Relaxed structures: Fm-3m Ni(100) on P213 RuSi(100)

4 cells of Ni(100) on 1 of RuSi(100), with [01-1] along [010]; the film is strained by −4.2% and −4.2% in the plane and +4.6% along its normal. The learned potential PET-MAD placed the film on the substrate, for up to three pairs of terminations. DFT then relaxed up to 6 Å on each side of the interface, with the rest of the substrate held and the rest of the film rigid, and the same atoms of each slab alone.

The strained slab of Fm-3m Ni(100) alone (Ni28), relaxed in r2SCAN+rVV10:
28
Lattice="4.7012 0 0 0 4.7012 0 0 0 24" pbc="T T F"
Ni 0.661 0.911 6.598
Ni 3.011 0.911 6.598
Ni 0.661 3.261 6.598
Ni 3.011 3.261 6.598
Ni 1.836 2.086 8.364
Ni 4.187 2.086 8.364
Ni 1.836 4.436 8.364
Ni 4.187 4.436 8.364
Ni 0.661 0.911 10.186
Ni 3.011 0.911 10.186
Ni 0.661 3.261 10.186
Ni 3.011 3.261 10.186
Ni 1.836 2.086 12
Ni 4.187 2.086 12
Ni 1.836 4.436 12
Ni 4.187 4.436 12
Ni 0.661 0.911 13.814
Ni 3.011 0.911 13.814
Ni 0.661 3.261 13.814
Ni 3.011 3.261 13.814
Ni 1.836 2.086 15.628
Ni 4.187 2.086 15.628
Ni 1.836 4.436 15.628
Ni 4.187 4.436 15.628
Ni 0.661 0.911 17.442
Ni 3.011 0.911 17.442
Ni 0.661 3.261 17.442
Ni 3.011 3.261 17.442
